Relaxed structures from a DFT study of Mo(CH2CHCCH2) adsorbed on Mo(110)

They can include metastable forms and reference structures, such as a clean host or a free molecule. Learned potentials proposed many of the starting structures, and made any amorphous part.

A slab (C4H5Mo65), relaxed in rev-vdW-DF2 with the first 32 atoms held:
74
Lattice="10.9074 0 0 -3.6358 10.2836 0 0 0 22.5" pbc="T T F"
Mo 0 0 6
Mo 2.727 0 6
Mo 5.454 0 6
Mo 8.181 0 6
Mo -0.909 2.571 6
Mo 1.818 2.571 6
Mo 4.545 2.571 6
Mo 7.272 2.571 6
Mo -1.818 5.142 6
Mo 0.909 5.142 6
Mo 3.636 5.142 6
Mo 6.363 5.142 6
Mo -2.727 7.713 6
Mo 0 7.713 6
Mo 2.727 7.713 6
Mo 5.454 7.713 6
Mo 0.909 1.285 8.226
Mo 3.636 1.285 8.226
Mo 6.363 1.285 8.226
Mo 9.089 1.285 8.226
Mo 0 3.856 8.226
Mo 2.727 3.856 8.226
Mo 5.454 3.856 8.226
Mo 8.181 3.856 8.226
Mo -0.909 6.427 8.226
Mo 1.818 6.427 8.226
Mo 4.545 6.427 8.226
Mo 7.272 6.427 8.226
Mo -1.818 8.998 8.226
Mo 0.909 8.998 8.226
Mo 3.636 8.998 8.226
Mo 6.363 8.998 8.226
Mo -1.806 5.169 10.445
Mo -0.906 10.275 10.449
Mo 1.803 10.261 10.438
Mo 0.008 0.009 10.47
Mo -0.905 2.598 10.456
Mo 1.822 2.574 10.474
Mo 4.544 2.558 10.464
Mo 7.287 2.565 10.455
Mo 3.635 5.139 10.463
Mo 6.37 5.144 10.459
Mo 0.914 5.154 10.461
Mo -0.007 7.714 10.47
Mo 2.713 7.7 10.461
Mo 5.452 7.711 10.463
Mo 8.164 7.729 10.474
Mo 4.529 10.257 10.458
Mo 1 1.254 12.604
Mo 3.636 1.304 12.633
Mo 2.752 3.848 12.614
Mo -0.047 3.851 12.643
Mo 5.406 3.899 12.637
Mo -0.921 6.398 12.598
Mo 1.799 6.416 12.595
Mo 4.563 6.375 12.594
Mo 7.232 6.446 12.624
Mo -1.807 8.993 12.602
Mo 0.923 9.021 12.591
Mo 3.627 9.019 12.643
Mo 6.377 1.294 12.663
Mo 9.171 1.291 12.68
Mo 8.118 3.873 12.681
Mo 6.317 8.978 12.741
C -0.385 2.123 14.39
Mo 7.439 2.433 14.523
H 0.549 1.579 14.73
C 4.958 9.12 14.674
C 9.272 1.395 14.802
H -0.323 3.179 14.769
H 3.872 9.413 14.764
C 5.877 10.235 14.777
H 6.9 9.959 15.099
H 5.179 8.24 15.286

A slab (C4H5Mo65), relaxed in rev-vdW-DF2 with the first 32 atoms held:
74
Lattice="10.9074 0 0 -3.6358 10.2836 0 0 0 22.5" pbc="T T F"
Mo 0 0 6
Mo 2.727 0 6
Mo 5.454 0 6
Mo 8.181 0 6
Mo -0.909 2.571 6
Mo 1.818 2.571 6
Mo 4.545 2.571 6
Mo 7.272 2.571 6
Mo -1.818 5.142 6
Mo 0.909 5.142 6
Mo 3.636 5.142 6
Mo 6.363 5.142 6
Mo -2.727 7.713 6
Mo 0 7.713 6
Mo 2.727 7.713 6
Mo 5.454 7.713 6
Mo 0.909 1.285 8.226
Mo 3.636 1.285 8.226
Mo 6.363 1.285 8.226
Mo 9.089 1.285 8.226
Mo 0 3.856 8.226
Mo 2.727 3.856 8.226
Mo 5.454 3.856 8.226
Mo 8.181 3.856 8.226
Mo -0.909 6.427 8.226
Mo 1.818 6.427 8.226
Mo 4.545 6.427 8.226
Mo 7.272 6.427 8.226
Mo -1.818 8.998 8.226
Mo 0.909 8.998 8.226
Mo 3.636 8.998 8.226
Mo 6.363 8.998 8.226
Mo 0.019 0.025 10.446
Mo 2.744 0.022 10.448
Mo 4.527 2.543 10.447
Mo 6.361 5.119 10.416
Mo -2.708 7.763 10.443
Mo 1.808 2.58 10.47
Mo 7.263 2.554 10.466
Mo 9.99 2.577 10.464
Mo -1.804 5.146 10.462
Mo 0.894 5.148 10.466
Mo 3.618 5.126 10.46
Mo 0.003 7.722 10.479
Mo 2.739 7.711 10.463
Mo 5.458 7.714 10.456
Mo 1.83 10.27 10.466
Mo 4.561 10.272 10.488
Mo 7.284 6.364 12.534
Mo 0.882 1.281 12.584
Mo 3.644 1.288 12.572
Mo 6.39 1.299 12.638
Mo 9.093 1.293 12.621
Mo 5.434 3.85 12.629
Mo -0.024 3.875 12.633
Mo 2.695 3.857 12.612
Mo 1.822 6.443 12.615
Mo -1.836 8.976 12.646
Mo 0.968 8.995 12.599
Mo 3.668 9.011 12.641
Mo 8.21 3.812 12.702
Mo -0.868 6.438 12.694
Mo 4.5 6.391 12.659
Mo 6.377 8.937 12.74
Mo 6.596 5.092 14.413
C 6.607 7.461 14.39
C 5.214 7.994 14.513
C -1.762 7.874 14.592
H 4.446 7.17 14.661
C 7.738 8.317 14.726
H -1.624 6.766 14.765
H -1.067 8.415 15.247
H 5.012 8.703 15.332
H 7.565 9.161 15.406

A slab (C4H5Mo65), relaxed in rev-vdW-DF2 with the first 32 atoms held:
74
Lattice="10.9074 0 0 -3.6358 10.2836 0 0 0 22.5" pbc="T T F"
Mo 0 0 6
Mo 2.727 0 6
Mo 5.454 0 6
Mo 8.181 0 6
Mo -0.909 2.571 6
Mo 1.818 2.571 6
Mo 4.545 2.571 6
Mo 7.272 2.571 6
Mo -1.818 5.142 6
Mo 0.909 5.142 6
Mo 3.636 5.142 6
Mo 6.363 5.142 6
Mo -2.727 7.713 6
Mo 0 7.713 6
Mo 2.727 7.713 6
Mo 5.454 7.713 6
Mo 0.909 1.285 8.226
Mo 3.636 1.285 8.226
Mo 6.363 1.285 8.226
Mo 9.089 1.285 8.226
Mo 0 3.856 8.226
Mo 2.727 3.856 8.226
Mo 5.454 3.856 8.226
Mo 8.181 3.856 8.226
Mo -0.909 6.427 8.226
Mo 1.818 6.427 8.226
Mo 4.545 6.427 8.226
Mo 7.272 6.427 8.226
Mo -1.818 8.998 8.226
Mo 0.909 8.998 8.226
Mo 3.636 8.998 8.226
Mo 6.363 8.998 8.226
Mo 7.305 2.605 10.425
Mo 3.62 5.128 10.436
Mo 2.703 7.68 10.433
Mo 1.822 10.268 10.441
Mo -0.003 0.017 10.46
Mo 8.206 0.012 10.464
Mo -0.895 2.577 10.469
Mo 1.823 2.566 10.469
Mo 4.542 2.578 10.461
Mo 0.905 5.13 10.474
Mo -1.813 5.155 10.47
Mo 6.35 5.157 10.468
Mo -0.013 7.713 10.471
Mo 5.446 7.713 10.457
Mo 8.167 7.721 10.485
Mo -0.915 10.281 10.478
Mo 0.921 1.27 12.625
Mo 6.327 1.332 12.573
Mo 2.741 3.836 12.61
Mo -0.008 3.85 12.6
Mo 5.435 3.879 12.609
Mo 8.154 3.869 12.573
Mo -0.89 6.446 12.606
Mo 1.835 6.423 12.602
Mo 4.546 6.437 12.635
Mo 7.314 6.41 12.637
Mo -1.835 9.024 12.633
Mo 3.619 8.976 12.634
Mo 3.614 1.284 12.674
Mo 9.116 1.275 12.7
Mo 0.923 9 12.672
Mo 6.361 8.974 12.723
C 5.894 7.33 14.394
C 4.834 9.625 14.377
Mo 2.329 10.22 14.453
H 8.008 1.565 14.551
H 4.895 6.792 14.61
H 6.691 6.74 14.905
C 5.851 8.726 14.865
C 8.167 0.572 15.061
H 6.534 9.046 15.662
H 8.561 0.711 16.079

A slab (C4H5Mo65), relaxed in rev-vdW-DF2 with the first 32 atoms held:
74
Lattice="10.9074 0 0 -3.6358 10.2836 0 0 0 22.5" pbc="T T F"
Mo 0 0 6
Mo 2.727 0 6
Mo 5.454 0 6
Mo 8.181 0 6
Mo -0.909 2.571 6
Mo 1.818 2.571 6
Mo 4.545 2.571 6
Mo 7.272 2.571 6
Mo -1.818 5.142 6
Mo 0.909 5.142 6
Mo 3.636 5.142 6
Mo 6.363 5.142 6
Mo -2.727 7.713 6
Mo 0 7.713 6
Mo 2.727 7.713 6
Mo 5.454 7.713 6
Mo 0.909 1.285 8.226
Mo 3.636 1.285 8.226
Mo 6.363 1.285 8.226
Mo 9.089 1.285 8.226
Mo 0 3.856 8.226
Mo 2.727 3.856 8.226
Mo 5.454 3.856 8.226
Mo 8.181 3.856 8.226
Mo -0.909 6.427 8.226
Mo 1.818 6.427 8.226
Mo 4.545 6.427 8.226
Mo 7.272 6.427 8.226
Mo -1.818 8.998 8.226
Mo 0.909 8.998 8.226
Mo 3.636 8.998 8.226
Mo 6.363 8.998 8.226
Mo 1.794 2.556 10.438
Mo 6.373 5.142 10.434
Mo -2.701 7.748 10.438
Mo 10.902 0.001 10.457
Mo -0.908 2.569 10.454
Mo 4.516 2.571 10.468
Mo 7.241 2.559 10.452
Mo 0.905 5.147 10.467
Mo 3.659 5.138 10.487
Mo -1.811 5.167 10.455
Mo 0.015 7.71 10.464
Mo 2.737 7.698 10.473
Mo 5.467 7.723 10.457
Mo -0.917 10.281 10.463
Mo 1.811 10.28 10.474
Mo 4.545 10.282 10.455
Mo 9.12 1.232 12.623
Mo 0.906 1.302 12.601
Mo 3.639 1.328 12.626
Mo 6.392 1.282 12.62
Mo 0.003 3.842 12.638
Mo 8.255 3.789 12.635
Mo 2.653 3.87 12.641
Mo -0.916 6.394 12.65
Mo 7.271 6.464 12.613
Mo -1.828 9.002 12.575
Mo 0.944 8.965 12.597
Mo 3.616 9.015 12.607
Mo 6.345 9.02 12.614
Mo 1.819 6.444 12.682
Mo 4.556 6.465 12.685
Mo 5.508 3.851 12.803
C 3.804 4.314 14.303
C 5.037 2.194 14.452
Mo 7.214 4.929 14.461
C 3.308 5.702 14.455
H 4.047 1.649 14.644
H 4.118 6.46 14.763
C 4.885 3.612 14.906
H 5.825 1.639 15.001
H 2.496 5.866 15.186
H 5.375 3.954 15.842

A slab (C4H5Mo65), relaxed in rev-vdW-DF2 with the first 32 atoms held:
74
Lattice="10.9074 0 0 -3.6358 10.2836 0 0 0 22.5" pbc="T T F"
Mo 0 0 6
Mo 2.727 0 6
Mo 5.454 0 6
Mo 8.181 0 6
Mo -0.909 2.571 6
Mo 1.818 2.571 6
Mo 4.545 2.571 6
Mo 7.272 2.571 6
Mo -1.818 5.142 6
Mo 0.909 5.142 6
Mo 3.636 5.142 6
Mo 6.363 5.142 6
Mo -2.727 7.713 6
Mo 0 7.713 6
Mo 2.727 7.713 6
Mo 5.454 7.713 6
Mo 0.909 1.285 8.226
Mo 3.636 1.285 8.226
Mo 6.363 1.285 8.226
Mo 9.089 1.285 8.226
Mo 0 3.856 8.226
Mo 2.727 3.856 8.226
Mo 5.454 3.856 8.226
Mo 8.181 3.856 8.226
Mo -0.909 6.427 8.226
Mo 1.818 6.427 8.226
Mo 4.545 6.427 8.226
Mo 7.272 6.427 8.226
Mo -1.818 8.998 8.226
Mo 0.909 8.998 8.226
Mo 3.636 8.998 8.226
Mo 6.363 8.998 8.226
Mo 2.714 0.006 10.446
Mo 4.561 2.595 10.43
Mo 7.272 2.579 10.446
Mo 0.92 5.157 10.447
Mo -0.006 7.709 10.449
Mo 8.162 7.682 10.434
Mo 5.46 0.01 10.454
Mo -0.891 2.554 10.484
Mo 1.815 2.597 10.486
Mo -1.806 5.125 10.476
Mo 6.367 5.141 10.465
Mo 3.647 5.151 10.469
Mo 2.725 7.717 10.47
Mo 5.447 7.707 10.474
Mo 4.539 10.278 10.465
Mo 7.264 10.26 10.465
Mo 3.665 1.27 12.628
Mo 6.38 1.261 12.624
Mo 9.014 1.335 12.591
Mo 2.749 3.839 12.625
Mo 5.448 3.84 12.587
Mo 8.148 3.864 12.621
Mo -0.9 6.429 12.625
Mo 4.555 6.436 12.599
Mo 7.277 6.449 12.593
Mo 1.78 6.466 12.594
Mo -1.772 8.949 12.633
Mo 3.612 9 12.606
Mo 6.398 9.006 12.636
Mo -0.044 3.873 12.744
Mo 0.939 8.976 12.691
Mo 0.935 1.219 12.818
C 10.224 0.656 14.447
C 0.521 2.8 14.439
Mo -0.862 10.247 14.428
H 9.217 1.187 14.618
C 1.445 3.907 14.569
H 2.55 3.615 14.682
H 6.523 9.946 14.94
C 0.407 1.508 14.98
H 1.23 4.702 15.293
H 0.963 1.199 15.886

A slab (C4H5Mo65), relaxed in rev-vdW-DF2 with the first 32 atoms held:
74
Lattice="10.9074 0 0 -3.6358 10.2836 0 0 0 22.5" pbc="T T F"
Mo 0 0 6
Mo 2.727 0 6
Mo 5.454 0 6
Mo 8.181 0 6
Mo -0.909 2.571 6
Mo 1.818 2.571 6
Mo 4.545 2.571 6
Mo 7.272 2.571 6
Mo -1.818 5.142 6
Mo 0.909 5.142 6
Mo 3.636 5.142 6
Mo 6.363 5.142 6
Mo -2.727 7.713 6
Mo 0 7.713 6
Mo 2.727 7.713 6
Mo 5.454 7.713 6
Mo 0.909 1.285 8.226
Mo 3.636 1.285 8.226
Mo 6.363 1.285 8.226
Mo 9.089 1.285 8.226
Mo 0 3.856 8.226
Mo 2.727 3.856 8.226
Mo 5.454 3.856 8.226
Mo 8.181 3.856 8.226
Mo -0.909 6.427 8.226
Mo 1.818 6.427 8.226
Mo 4.545 6.427 8.226
Mo 7.272 6.427 8.226
Mo -1.818 8.998 8.226
Mo 0.909 8.998 8.226
Mo 3.636 8.998 8.226
Mo 6.363 8.998 8.226
Mo 4.569 2.59 10.397
Mo 6.384 5.173 10.441
Mo 8.162 7.693 10.448
Mo -0.948 10.252 10.447
Mo 7.262 10.256 10.445
Mo 8.178 -0.001 10.462
Mo -0.9 2.563 10.476
Mo 1.829 2.568 10.467
Mo 7.286 2.587 10.46
Mo -1.806 5.138 10.46
Mo 0.922 5.126 10.476
Mo 3.651 5.158 10.455
Mo -0.008 7.707 10.486
Mo 2.717 7.718 10.474
Mo 5.442 7.717 10.468
Mo 1.808 10.274 10.469
Mo 3.695 1.28 12.577
Mo 9.1 1.261 12.621
Mo -0.035 3.847 12.639
Mo 8.18 3.814 12.634
Mo 5.457 3.873 12.618
Mo -0.896 6.387 12.605
Mo 1.803 6.398 12.619
Mo 4.517 6.443 12.617
Mo 7.273 6.421 12.568
Mo -1.802 9.014 12.648
Mo 3.62 8.985 12.635
Mo 6.375 9.008 12.595
Mo 0.903 1.311 12.714
Mo 6.438 1.254 12.685
Mo 2.743 3.835 12.708
Mo 0.908 8.931 12.703
C 2.551 0.719 14.319
Mo 4.856 2.342 14.397
C 1.266 2.859 14.438
H 2.238 3.457 14.648
C -0.742 9.578 14.555
H 0.352 9.43 14.793
C 1.452 1.448 14.863
H 0.46 3.38 14.995
H -1.3 9.025 15.334
H 0.79 1.024 15.627
